Relaxed structures from a DFT study of the fcc Ir(111) / 6 atomic planes of rock-salt TiN(001) / fcc Ir(111) junction

They can include metastable forms and reference structures, such as a clean host or a free molecule. Learned potentials proposed many of the starting structures, and made any amorphous part.

The stack (Ir156N66Ti66), relaxed in r2SCAN under constraints:
288
Lattice="9.6897 0 0 2.9572 10.4357 0 0 0 47" pbc="T T F"
Ir 4.089 0.236 6.5
Ir 6.696 0.888 6.5
Ir 9.303 1.54 6.5
Ir 2.221 2.192 6.5
Ir 4.828 2.844 6.5
Ir 7.435 3.497 6.5
Ir 10.043 4.149 6.5
Ir 2.96 4.801 6.5
Ir 5.568 5.453 6.5
Ir 8.175 6.106 6.5
Ir 10.782 6.758 6.5
Ir 3.7 7.41 6.5
Ir 6.307 8.062 6.5
Ir 8.914 8.715 6.5
Ir 11.521 9.367 6.5
Ir 4.439 10.019 6.5
Ir 8.19 0.449 8.727
Ir 1.107 1.102 8.727
Ir 3.715 1.754 8.727
Ir 6.322 2.406 8.727
Ir 8.929 3.058 8.727
Ir 1.847 3.71 8.727
Ir 4.454 4.363 8.727
Ir 7.061 5.015 8.727
Ir 9.669 5.667 8.727
Ir 2.586 6.319 8.727
Ir 5.193 6.972 8.727
Ir 7.801 7.624 8.727
Ir 10.408 8.276 8.727
Ir 3.325 8.928 8.727
Ir 5.933 9.581 8.727
Ir 8.54 10.233 8.727
Ir 9.684 0.016 10.949
Ir 7.814 1.964 10.947
Ir 5.958 3.905 10.943
Ir 8.568 4.556 10.927
Ir 1.486 5.226 10.939
Ir 4.082 5.896 10.904
Ir 6.682 6.555 10.884
Ir 9.281 7.207 10.899
Ir 11.891 7.839 10.921
Ir 4.809 8.496 10.921
Ir 7.426 9.154 10.928
Ir 10.037 9.797 10.932
Ir 2.596 0.669 10.967
Ir 5.204 1.319 10.963
Ir 10.425 2.618 10.958
Ir 3.342 3.265 10.964
Ir 5.551 5.421 13.012
Ir 8.212 6.075 12.99
Ir 3.009 4.807 13.139
Ir 10.737 6.749 13.127
Ir 6.279 8.108 13.128
Ir 4.088 0.22 13.187
Ir 6.722 0.867 13.201
Ir 9.338 1.531 13.211
Ir 2.243 2.193 13.235
Ir 7.481 3.449 13.197
Ir 10.089 4.161 13.234
Ir 3.636 7.396 13.157
Ir 8.917 8.743 13.195
Ir 11.51 9.349 13.161
Ir 4.415 9.984 13.18
Ir 4.859 2.827 13.299
Ir 6.729 6.429 15.017
Ir 3.515 1.483 15.448
Ir 6.35 2.278 15.445
Ir 9.174 3.122 15.44
Ir 4.978 4.664 15.41
Ir 9.182 5.933 15.377
Ir 4.681 8.226 15.431
Ir 7.354 9.07 15.421
Ir 10.33 9.885 15.434
Ir 0.579 0.493 15.466
Ir 2.226 4.03 15.454
Ir 11.659 7.166 15.451
Ti 7.391 4.201 17.196
Ti 9.405 7.972 17.217
Ti 5.454 0.365 17.319
Ti 8.337 1.314 17.331
Ti 1.564 2.223 17.327
Ti 3.561 6.044 17.261
Ti 2.622 8.957 17.284
Ti 5.502 9.927 17.331
Ti 4.47 3.14 17.384
Ti 10.372 5.029 17.39
N 5.433 5.086 17.406
N 8.486 6.068 17.369
Ti 6.442 7.108 17.361
N 4.536 7.973 17.443
N 7.461 8.923 17.443
N 0.596 0.379 17.491
N 3.51 1.315 17.477
N 6.43 2.275 17.464
N 9.317 3.208 17.467
N 2.556 4.14 17.473
N 11.356 7.031 17.451
N 10.351 9.861 17.452
N 7.41 4.178 19.406
N 3.557 6.058 19.428
N 9.379 7.96 19.412
N 2.596 8.916 19.442
Ti 0.599 0.377 19.524
N 5.458 0.371 19.461
Ti 3.515 1.311 19.538
N 8.359 1.32 19.465
N 1.585 2.261 19.475
Ti 6.438 2.28 19.507
N 4.502 3.209 19.486
Ti 9.319 3.216 19.513
Ti 2.581 4.165 19.518
Ti 5.489 5.109 19.473
N 10.333 5.109 19.465
Ti 8.404 6.064 19.455
N 6.472 7.004 19.453
Ti 11.313 7.023 19.466
Ti 4.518 7.961 19.49
Ti 7.464 8.909 19.493
Ti 10.35 9.85 19.491
N 5.505 9.864 19.456
N 5.483 5.112 21.549
N 8.397 6.063 21.533
N 11.309 7.012 21.539
N 4.525 7.958 21.548
N 0.61 0.37 21.577
Ti 5.461 0.369 21.63
N 3.524 1.317 21.59
Ti 8.363 1.32 21.632
Ti 1.587 2.266 21.637
N 6.438 2.27 21.579
Ti 4.505 3.213 21.632
N 9.344 3.216 21.573
N 2.572 4.162 21.573
Ti 7.415 4.174 21.608
Ti 10.33 5.113 21.59
Ti 3.554 6.06 21.596
Ti 6.466 7.007 21.584
Ti 9.372 7.959 21.596
Ti 2.587 8.91 21.603
N 7.44 8.909 21.557
Ti 5.502 9.854 21.608
N 10.346 9.857 21.563
Ti 5.491 5.115 23.647
Ti 8.405 6.067 23.629
Ti 11.304 7.012 23.629
Ti 4.519 7.953 23.63
Ti 7.429 8.903 23.648
Ti 0.608 0.362 23.667
N 5.456 0.369 23.734
Ti 3.527 1.314 23.683
N 8.366 1.32 23.733
N 1.593 2.267 23.737
Ti 6.435 2.275 23.683
N 4.508 3.216 23.737
Ti 9.35 3.226 23.662
Ti 2.579 4.171 23.663
N 7.42 4.168 23.682
N 10.331 5.116 23.671
N 3.552 6.062 23.673
N 6.461 7.011 23.671
N 9.368 7.959 23.672
N 2.586 8.905 23.673
N 5.499 9.852 23.687
Ti 10.339 9.851 23.663
N 0.6 0.369 25.818
Ti 5.447 0.369 25.822
Ti 8.364 1.32 25.817
Ti 1.596 2.263 25.82
Ti 4.513 3.22 25.828
N 9.363 3.216 25.814
N 2.584 4.162 25.819
Ti 7.431 4.184 25.794
N 5.493 5.112 25.812
Ti 10.357 5.133 25.797
Ti 3.571 6.073 25.809
N 8.401 6.07 25.77
Ti 6.457 7.011 25.802
N 11.303 7.01 25.759
Ti 9.347 7.95 25.807
N 4.516 7.953 25.772
Ti 2.566 8.891 25.797
N 7.426 8.91 25.813
Ti 5.489 9.839 25.801
N 10.334 9.86 25.817
N 3.527 1.315 25.856
N 6.436 2.272 25.857
N 7.486 4.195 27.742
N 10.36 5.125 27.727
N 3.537 6.062 27.738
N 9.371 7.96 27.741
N 2.554 8.894 27.73
N 6.453 7.011 27.753
N 5.437 9.823 27.75
N 8.382 1.325 27.923
N 1.583 2.25 27.921
Ti 0.596 0.324 28.042
N 5.469 0.381 27.954
N 4.49 3.204 27.956
Ti 9.367 3.266 28.041
Ti 2.633 4.226 28.05
Ti 3.511 1.275 28.071
Ti 6.481 2.319 28.064
Ti 5.641 5.161 28.128
Ti 7.273 8.858 28.133
Ti 10.272 9.798 28.058
Ti 8.503 6.061 28.163
Ti 11.301 7.012 28.197
Ti 4.41 7.955 28.174
Ir 5.859 0.796 30.131
Ir 8.478 1.505 30.063
Ir 1.428 2.172 30.057
Ir 4.048 2.869 30.119
Ir 3.29 0.168 30.425
Ir 6.62 3.485 30.438
Ir 3.645 9.935 30.449
Ir 9.231 4.148 30.452
Ir 2.162 4.822 30.456
Ir 4.781 5.452 30.48
Ir 7.372 6.022 30.479
Ir 9.98 6.682 30.487
Ir 2.909 7.369 30.489
Ir 5.514 8.04 30.494
Ir 8.106 8.635 30.495
Ir 10.721 9.264 30.463
Ir 7.014 1.877 32.521
Ir 9.629 2.532 32.526
Ir 2.555 3.198 32.531
Ir 1.801 0.612 32.621
Ir 4.412 1.256 32.573
Ir 5.15 3.863 32.642
Ir 11.844 10.393 32.639
Ir 7.761 4.508 32.682
Ir 10.365 5.164 32.69
Ir 3.274 5.823 32.699
Ir 5.881 6.478 32.708
Ir 8.493 7.117 32.712
Ir 11.112 7.772 32.713
Ir 4.039 8.433 32.711
Ir 6.655 9.083 32.705
Ir 9.254 9.736 32.663
Ir 2.92 1.701 34.842
Ir 5.522 2.339 34.838
Ir 8.133 2.985 34.84
Ir 1.054 3.633 34.844
Ir 7.398 0.408 34.867
Ir 0.313 1.055 34.858
Ir 3.656 4.286 34.861
Ir 6.262 4.937 34.884
Ir 8.871 5.594 34.9
Ir 1.787 6.249 34.907
Ir 4.395 6.907 34.907
Ir 7.005 7.563 34.904
Ir 9.615 8.226 34.89
Ir 2.534 8.886 34.882
Ir 5.143 9.542 34.879
Ir 7.751 10.193 34.873
Ir 3.294 0.175 37.08
Ir 5.901 0.827 37.08
Ir 8.508 1.479 37.08
Ir 1.426 2.131 37.08
Ir 4.033 2.784 37.08
Ir 6.64 3.436 37.08
Ir 9.247 4.088 37.08
Ir 2.165 4.74 37.08
Ir 4.772 5.393 37.08
Ir 7.38 6.045 37.08
Ir 9.987 6.697 37.08
Ir 2.904 7.349 37.08
Ir 5.512 8.002 37.08
Ir 8.119 8.654 37.08
Ir 10.726 9.306 37.08
Ir 3.644 9.958 37.08
Ir 1.8 0.613 39.307
Ir 4.407 1.265 39.307
Ir 7.014 1.918 39.307
Ir 9.622 2.57 39.307
Ir 2.539 3.222 39.307
Ir 5.146 3.874 39.307
Ir 7.754 4.527 39.307
Ir 10.361 5.179 39.307
Ir 3.279 5.831 39.307
Ir 5.886 6.483 39.307
Ir 8.493 7.136 39.307
Ir 11.1 7.788 39.307
Ir 4.018 8.44 39.307
Ir 6.625 9.092 39.307
Ir 9.232 9.744 39.307
Ir 11.84 10.397 39.307

The stack (Ir159N66Ti66), relaxed in r2SCAN under constraints:
291
Lattice="9.6897 0 0 2.9572 10.4357 0 0 0 47" pbc="T T F"
Ir 4.089 0.236 6.5
Ir 6.696 0.888 6.5
Ir 9.303 1.54 6.5
Ir 2.221 2.192 6.5
Ir 4.828 2.844 6.5
Ir 7.435 3.497 6.5
Ir 10.043 4.149 6.5
Ir 2.96 4.801 6.5
Ir 5.568 5.453 6.5
Ir 8.175 6.106 6.5
Ir 10.782 6.758 6.5
Ir 3.7 7.41 6.5
Ir 6.307 8.062 6.5
Ir 8.914 8.715 6.5
Ir 11.521 9.367 6.5
Ir 4.439 10.019 6.5
Ir 8.19 0.449 8.727
Ir 1.107 1.102 8.727
Ir 3.715 1.754 8.727
Ir 6.322 2.406 8.727
Ir 8.929 3.058 8.727
Ir 1.847 3.71 8.727
Ir 4.454 4.363 8.727
Ir 7.061 5.015 8.727
Ir 9.669 5.667 8.727
Ir 2.586 6.319 8.727
Ir 5.193 6.972 8.727
Ir 7.801 7.624 8.727
Ir 10.408 8.276 8.727
Ir 3.325 8.928 8.727
Ir 5.933 9.581 8.727
Ir 8.54 10.233 8.727
Ir 2.602 0.643 10.933
Ir 5.207 1.305 10.932
Ir 7.812 1.967 10.915
Ir 10.426 2.623 10.901
Ir 3.344 3.281 10.899
Ir 5.946 3.938 10.908
Ir 8.555 4.587 10.92
Ir 11.172 5.239 10.933
Ir 7.421 9.137 10.949
Ir 10.028 9.782 10.933
Ir 12.641 10.426 10.931
Ir 4.092 5.89 10.963
Ir 6.691 6.535 10.983
Ir 9.291 7.19 10.959
Ir 11.904 7.841 10.953
Ir 4.822 8.488 10.955
Ir 6.707 0.869 13.124
Ir 9.322 1.531 13.081
Ir 2.232 2.189 13.083
Ir 4.831 2.839 13.093
Ir 7.431 3.488 13.096
Ir 10.044 4.136 13.103
Ir 10.802 6.743 13.148
Ir 4.1 0.214 13.193
Ir 2.988 4.77 13.161
Ir 8.192 6.081 13.206
Ir 3.711 7.411 13.205
Ir 6.302 8.068 13.217
Ir 8.899 8.723 13.19
Ir 11.519 9.358 13.171
Ir 4.44 9.995 13.219
Ir 5.591 5.416 13.252
Ir 8.202 0.478 15.323
Ir 1.094 1.149 15.3
Ir 3.7 1.783 15.278
Ir 6.324 2.416 15.26
Ir 8.927 3.063 15.274
Ir 1.831 3.71 15.334
Ir 9.661 5.692 15.417
Ir 2.559 6.309 15.37
Ir 5.182 6.987 15.4
Ir 7.817 7.674 15.394
Ir 10.425 8.31 15.382
Ir 4.459 4.325 15.6
Ir 7.083 5.025 15.628
Ir 3.294 8.931 15.678
Ir 5.923 9.596 15.723
Ir 8.564 10.301 15.672
Ti 9.67 3.517 17.631
Ti 0.686 0.604 17.714
Ti 3.61 1.566 17.729
Ti 6.803 2.579 17.661
Ti 2.737 4.506 17.682
Ti 8.517 6.337 17.702
Ti 11.447 7.233 17.677
Ti 10.469 10.006 17.668
N 5.654 0.545 17.78
N 4.625 3.549 17.806
N 7.568 4.46 17.84
Ti 5.585 5.466 17.752
Ti 4.727 8.161 17.773
Ti 7.62 9.043 17.769
N 2.794 9.13 17.831
N 5.697 10.076 17.831
N 8.58 1.593 17.982
N 1.789 2.52 18.004
N 10.5 5.383 18.013
N 9.53 8.162 18.039
N 3.702 6.341 18.075
N 6.619 7.253 18.086
N 0.788 0.612 19.921
Ti 5.65 0.619 19.899
N 3.71 1.572 19.902
Ti 8.543 1.568 19.95
N 6.602 2.523 19.889
Ti 4.679 3.475 19.907
N 10.525 10.1 19.907
Ti 1.753 2.536 19.961
N 9.518 3.483 19.957
N 2.74 4.421 19.974
Ti 7.595 4.421 19.96
N 5.647 5.356 19.955
Ti 10.476 5.372 19.983
Ti 3.684 6.314 20.007
N 8.558 6.299 19.982
Ti 6.627 7.246 20.022
N 11.469 7.262 19.98
N 4.692 8.219 19.969
Ti 9.552 8.201 19.995
Ti 2.758 9.152 19.972
N 7.612 9.163 19.953
Ti 5.682 10.108 19.957
N 5.631 0.624 22.006
N 8.542 1.576 22.047
N 4.675 3.467 22.032
N 2.76 9.157 22.032
N 5.676 10.11 22.027
Ti 0.784 0.631 22.07
Ti 3.711 1.583 22.061
N 1.768 2.523 22.072
Ti 6.613 2.521 22.077
Ti 9.524 3.472 22.118
Ti 2.733 4.413 22.131
N 7.586 4.414 22.053
Ti 5.642 5.356 22.108
N 10.496 5.361 22.107
N 3.712 6.31 22.104
Ti 8.565 6.306 22.137
N 6.629 7.259 22.103
Ti 11.468 7.252 22.139
Ti 4.691 8.206 22.114
N 9.539 8.205 22.087
Ti 7.608 9.158 22.101
Ti 10.517 10.11 22.075
N 0.787 0.62 24.13
Ti 5.627 0.622 24.121
Ti 8.546 1.581 24.125
Ti 2.757 9.152 24.12
Ti 5.682 10.111 24.12
N 10.518 10.109 24.131
N 3.701 1.571 24.18
Ti 1.776 2.522 24.154
N 6.608 2.521 24.176
Ti 4.673 3.468 24.156
N 9.523 3.472 24.226
N 2.738 4.414 24.235
Ti 7.583 4.42 24.165
N 5.651 5.359 24.183
Ti 10.494 5.36 24.198
Ti 3.717 6.3 24.187
N 8.568 6.309 24.245
Ti 6.635 7.255 24.174
N 11.47 7.253 24.239
N 4.697 8.207 24.197
Ti 9.531 8.207 24.16
N 7.608 9.159 24.194
Ti 0.803 0.624 26.183
Ti 6.621 2.514 26.244
Ti 10.514 10.095 26.185
N 5.631 0.622 26.267
Ti 3.721 1.561 26.265
N 8.548 1.582 26.251
N 1.773 2.517 26.303
N 4.673 3.456 26.305
Ti 9.531 3.486 26.316
Ti 2.72 4.415 26.327
N 7.601 4.419 26.331
Ti 5.655 5.368 26.269
N 3.703 6.308 26.345
Ti 8.586 6.311 26.338
Ti 11.463 7.241 26.324
N 6.632 7.27 26.325
Ti 4.675 8.216 26.25
N 9.531 8.21 26.314
N 2.756 9.144 26.257
Ti 7.579 9.164 26.263
N 5.674 10.106 26.275
N 10.498 5.362 26.449
N 0.767 0.596 28.123
N 10.536 10.131 28.125
N 5.652 5.362 28.226
Ti 5.721 0.609 28.416
N 3.778 1.542 28.354
Ti 8.603 1.485 28.383
Ti 1.737 2.4 28.445
N 6.666 2.477 28.357
N 9.557 3.429 28.44
N 11.434 7.299 28.449
N 4.642 8.248 28.367
Ti 2.704 9.238 28.422
N 7.524 9.191 28.362
Ti 5.572 10.11 28.44
Ti 4.606 3.432 28.459
N 2.726 4.333 28.486
Ti 7.443 4.361 28.49
Ti 3.85 6.373 28.493
N 8.58 6.394 28.484
Ti 6.7 7.301 28.48
Ti 9.574 8.327 28.467
Ti 10.491 5.358 28.67
Ir 4.458 1.512 30.501
Ir 7.11 2.081 30.474
Ir 9.74 2.79 30.491
Ir 11.249 7.914 30.511
Ir 4.203 8.642 30.499
Ir 6.851 9.235 30.521
Ir 2.628 3.577 30.582
Ir 8.64 7.158 30.587
Ir 9.019 0.172 30.726
Ir 1.933 0.859 30.729
Ir 9.36 9.932 30.73
Ir 5.309 4.081 30.809
Ir 5.998 6.617 30.815
Ir 7.889 4.683 30.87
Ir 3.422 6.031 30.871
Ir 2.674 9.003 32.847
Ir 7.523 0.563 32.895
Ir 0.439 1.219 32.901
Ir 3.035 1.879 32.904
Ir 5.633 2.495 32.891
Ir 8.277 3.148 32.926
Ir 1.186 3.834 32.881
Ir 7.155 7.71 32.911
Ir 9.755 8.325 32.865
Ir 5.29 9.672 32.86
Ir 7.88 10.328 32.897
Ir 3.781 4.466 32.981
Ir 6.413 5.12 33.034
Ir 9.048 5.763 32.961
Ir 1.895 6.421 32.952
Ir 4.527 7.088 32.995
Ir 3.426 0.342 35.111
Ir 6.031 0.989 35.121
Ir 8.642 1.636 35.139
Ir 1.553 2.293 35.133
Ir 4.16 2.933 35.15
Ir 9.383 4.241 35.146
Ir 5.652 8.18 35.146
Ir 8.254 8.823 35.119
Ir 10.862 9.468 35.11
Ir 3.782 10.124 35.108
Ir 6.77 3.578 35.16
Ir 2.29 4.902 35.15
Ir 4.9 5.561 35.173
Ir 7.525 6.219 35.17
Ir 10.122 6.872 35.171
Ir 3.035 7.525 35.156
Ir 9.016 0.125 37.349
Ir 1.933 0.778 37.349
Ir 4.541 1.43 37.349
Ir 7.148 2.082 37.349
Ir 9.755 2.734 37.349
Ir 2.673 3.386 37.349
Ir 5.28 4.039 37.349
Ir 7.887 4.691 37.349
Ir 10.494 5.343 37.349
Ir 3.412 5.995 37.349
Ir 6.019 6.648 37.349
Ir 8.627 7.3 37.349
Ir 11.234 7.952 37.349
Ir 4.151 8.604 37.349
Ir 6.759 9.257 37.349
Ir 9.366 9.909 37.349
Ir 7.522 0.564 39.577
Ir 0.44 1.216 39.577
Ir 3.047 1.868 39.577
Ir 5.654 2.52 39.577
Ir 8.261 3.173 39.577
Ir 1.179 3.825 39.577
Ir 3.786 4.477 39.577
Ir 6.393 5.129 39.577
Ir 9.001 5.782 39.577
Ir 1.918 6.434 39.577
Ir 4.526 7.086 39.577
Ir 7.133 7.738 39.577
Ir 9.74 8.39 39.577
Ir 2.658 9.043 39.577
Ir 5.265 9.695 39.577
Ir 7.872 10.347 39.577

The stack (Ir153N66Ti66), relaxed in r2SCAN under constraints:
285
Lattice="9.6897 0 0 2.9572 10.4357 0 0 0 47" pbc="T T F"
Ir 4.089 0.236 6.5
Ir 6.696 0.888 6.5
Ir 9.303 1.54 6.5
Ir 2.221 2.192 6.5
Ir 4.828 2.844 6.5
Ir 7.435 3.497 6.5
Ir 10.043 4.149 6.5
Ir 2.96 4.801 6.5
Ir 5.568 5.453 6.5
Ir 8.175 6.106 6.5
Ir 10.782 6.758 6.5
Ir 3.7 7.41 6.5
Ir 6.307 8.062 6.5
Ir 8.914 8.715 6.5
Ir 11.521 9.367 6.5
Ir 4.439 10.019 6.5
Ir 8.19 0.449 8.727
Ir 1.107 1.102 8.727
Ir 3.715 1.754 8.727
Ir 6.322 2.406 8.727
Ir 8.929 3.058 8.727
Ir 1.847 3.71 8.727
Ir 4.454 4.363 8.727
Ir 7.061 5.015 8.727
Ir 9.669 5.667 8.727
Ir 2.586 6.319 8.727
Ir 5.193 6.972 8.727
Ir 7.801 7.624 8.727
Ir 10.408 8.276 8.727
Ir 3.325 8.928 8.727
Ir 5.933 9.581 8.727
Ir 8.54 10.233 8.727
Ir 5.21 1.317 10.942
Ir 5.965 3.901 10.936
Ir 8.571 4.565 10.947
Ir 11.165 5.234 10.918
Ir 4.075 5.89 10.894
Ir 6.676 6.542 10.888
Ir 9.291 7.179 10.908
Ir 11.899 7.841 10.921
Ir 4.804 8.505 10.905
Ir 7.424 9.15 10.907
Ir 10.046 9.808 10.935
Ir 9.678 0.021 10.974
Ir 2.587 0.674 10.959
Ir 7.818 1.961 10.987
Ir 10.417 2.617 10.996
Ir 3.348 3.253 10.955
Ir 2.967 4.766 13.036
Ir 5.619 5.418 13.009
Ir 8.151 6.106 13.1
Ir 10.757 6.781 13.144
Ir 6.261 8.087 13.073
Ir 8.91 8.724 13.087
Ir 4.079 0.257 13.173
Ir 4.871 2.822 13.228
Ir 7.477 3.493 13.24
Ir 10.087 4.196 13.215
Ir 3.679 7.444 13.167
Ir 11.512 9.323 13.171
Ir 4.463 9.988 13.189
Ir 6.704 0.842 13.293
Ir 9.323 1.516 13.295
Ir 2.232 2.182 13.293
Ir 4.198 5.725 15.062
Ir 7.667 7.631 15.138
Ir 9.508 5.878 15.429
Ir 8.279 10.023 15.358
Ir 1.023 0.782 15.493
Ir 3.75 1.759 15.462
Ir 6.576 2.41 15.487
Ir 9.344 3.193 15.502
Ir 2.224 4.167 15.466
Ir 6.647 5.186 15.455
Ir 2.19 7.531 15.473
Ir 4.84 8.317 15.452
Ir 10.939 10.36 15.517
Ti 9.807 8.247 17.222
Ti 4.916 3.575 17.255
Ti 6 10.14 17.298
Ti 8.827 1.55 17.449
Ti 2.012 2.502 17.406
Ti 3.991 6.428 17.436
Ti 6.869 7.273 17.414
Ti 3.054 9.237 17.384
N 7.9 9.278 17.419
N 1.072 0.647 17.529
Ti 5.972 0.71 17.51
N 3.96 1.647 17.501
N 6.865 2.567 17.53
N 9.771 3.442 17.539
N 2.973 4.434 17.457
Ti 7.944 4.379 17.464
N 6.007 5.4 17.462
Ti 10.864 5.426 17.508
N 8.936 6.305 17.466
N 11.758 7.32 17.513
N 5.008 8.269 17.494
N 10.799 10.134 17.541
N 2.047 2.55 19.537
N 4.954 3.522 19.486
N 7.888 4.455 19.548
N 4.018 6.347 19.534
Ti 8.867 6.366 19.545
N 6.94 7.307 19.524
N 9.824 8.25 19.486
N 3.061 9.198 19.524
Ti 7.909 9.196 19.537
N 5.979 10.146 19.492
Ti 1.093 0.64 19.587
N 5.914 0.665 19.559
Ti 3.968 1.627 19.555
N 8.827 1.595 19.556
Ti 6.861 2.58 19.593
Ti 9.811 3.483 19.601
Ti 3.052 4.445 19.575
Ti 5.953 5.393 19.556
N 10.797 5.401 19.564
Ti 11.757 7.326 19.588
Ti 5.004 8.26 19.57
Ti 10.809 10.124 19.591
N 1.079 0.655 21.64
N 3.985 1.612 21.626
N 6.896 2.56 21.644
N 3.033 4.455 21.636
N 5.948 5.402 21.629
N 8.863 6.353 21.633
N 2.078 7.303 21.644
N 4.994 8.25 21.63
N 7.903 9.195 21.621
N 10.812 10.14 21.645
Ti 5.92 0.66 21.674
Ti 8.828 1.602 21.688
Ti 2.05 2.556 21.693
Ti 4.959 3.516 21.689
N 9.811 3.503 21.651
Ti 7.883 4.456 21.684
Ti 10.797 5.406 21.679
Ti 4.02 6.351 21.667
Ti 6.932 7.301 21.672
Ti 9.825 8.246 21.693
Ti 3.057 9.195 21.684
Ti 5.976 10.14 21.68
Ti 1.072 0.659 23.722
Ti 3.981 1.608 23.716
Ti 6.897 2.56 23.722
Ti 9.809 3.517 23.726
Ti 3.035 4.456 23.728
Ti 5.952 5.408 23.719
Ti 8.863 6.348 23.742
Ti 2.081 7.293 23.717
Ti 4.99 8.246 23.711
Ti 7.9 9.194 23.721
Ti 10.814 10.14 23.727
N 5.919 0.658 23.76
N 8.833 1.611 23.775
N 2.05 2.558 23.769
N 4.966 3.505 23.764
N 7.877 4.457 23.781
N 10.793 5.403 23.788
N 4.018 6.353 23.776
N 6.925 7.299 23.767
N 9.838 8.246 23.772
N 3.057 9.192 23.775
N 5.968 10.144 23.758
Ti 5.91 0.65 25.807
Ti 8.833 1.62 25.834
Ti 2.022 2.557 25.824
Ti 4.975 3.508 25.814
Ti 6.916 7.3 25.838
Ti 9.86 8.247 25.835
Ti 3.059 9.188 25.844
Ti 5.954 10.151 25.81
N 1.066 0.659 25.879
N 3.98 1.602 25.868
N 6.896 2.551 25.859
N 9.806 3.521 25.928
N 3.04 4.453 25.859
Ti 7.888 4.453 25.86
N 5.953 5.401 25.893
Ti 10.802 5.405 25.878
N 8.867 6.344 25.872
Ti 4.019 6.365 25.865
N 2.086 7.3 25.912
N 4.993 8.255 25.882
N 7.902 9.202 25.873
N 10.813 10.146 25.885
N 5.95 10.153 27.845
N 5.905 0.655 27.865
N 8.827 1.616 27.878
N 2.023 2.55 27.871
N 4.951 3.484 27.862
Ti 3.08 4.371 27.938
N 7.83 4.431 27.926
N 4.061 6.371 27.875
N 6.933 7.312 27.887
N 9.858 8.262 27.891
N 3.059 9.199 27.885
Ti 1.043 0.654 28.007
Ti 3.959 1.564 28.009
Ti 6.865 2.483 27.953
N 10.881 5.409 27.961
Ti 8.839 6.447 27.964
Ti 5.019 8.296 28.048
Ti 7.898 9.264 28.001
Ti 10.809 10.14 28.018
Ti 9.787 3.542 28.136
Ti 5.958 5.384 28.065
Ti 2.109 7.313 28.114
Ir 5.911 0.828 29.89
Ir 8.746 1.627 29.894
Ir 1.879 2.464 29.897
Ir 4.622 3.374 29.882
Ir 7.374 4.014 29.923
Ir 4.365 6.499 29.876
Ir 7.076 7.568 29.899
Ir 9.748 8.416 29.914
Ir 3.035 9.22 29.902
Ir 5.93 10.269 29.869
Ir 1.886 5.27 29.954
Ir 9.126 5.778 30.318
Ir 7.254 2.176 32.034
Ir 9.117 0.215 32.132
Ir 2.044 0.879 32.122
Ir 4.639 1.543 32.099
Ir 9.876 2.798 32.138
Ir 2.794 3.509 32.099
Ir 11.313 8.092 32.14
Ir 9.441 10.003 32.147
Ir 5.403 4.156 32.195
Ir 3.445 6.099 32.205
Ir 6.031 6.746 32.175
Ir 8.674 7.457 32.206
Ir 4.215 8.7 32.176
Ir 6.81 9.332 32.154
Ir 7.946 4.77 32.321
Ir 10.609 5.424 32.342
Ir 4.992 0.018 34.365
Ir 7.6 0.667 34.369
Ir 0.52 1.313 34.386
Ir 3.13 1.966 34.375
Ir 5.737 2.614 34.37
Ir 8.353 3.254 34.389
Ir 1.273 3.905 34.406
Ir 3.881 4.575 34.394
Ir 6.477 5.244 34.428
Ir 9.077 5.903 34.449
Ir 1.987 6.556 34.434
Ir 4.596 7.187 34.41
Ir 7.205 7.845 34.412
Ir 9.821 8.503 34.405
Ir 2.742 9.145 34.402
Ir 5.347 9.801 34.384
Ir 3.503 0.451 36.605
Ir 6.11 1.103 36.605
Ir 8.717 1.755 36.605
Ir 1.635 2.407 36.605
Ir 4.242 3.059 36.605
Ir 6.849 3.712 36.605
Ir 9.456 4.364 36.605
Ir 2.374 5.016 36.605
Ir 4.981 5.668 36.605
Ir 7.589 6.321 36.605
Ir 10.196 6.973 36.605
Ir 3.113 7.625 36.605
Ir 5.721 8.277 36.605
Ir 8.328 8.929 36.605
Ir 10.935 9.582 36.605
Ir 3.853 10.234 36.605
Ir 9.091 0.237 38.832
Ir 2.009 0.889 38.832
Ir 4.616 1.541 38.832
Ir 7.223 2.193 38.832
Ir 9.831 2.846 38.832
Ir 2.748 3.498 38.832
Ir 5.356 4.15 38.832
Ir 7.963 4.802 38.832
Ir 10.57 5.455 38.832
Ir 3.488 6.107 38.832
Ir 6.095 6.759 38.832
Ir 8.702 7.411 38.832
Ir 11.309 8.063 38.832
Ir 4.227 8.716 38.832
Ir 6.834 9.368 38.832
Ir 9.441 10.02 38.832
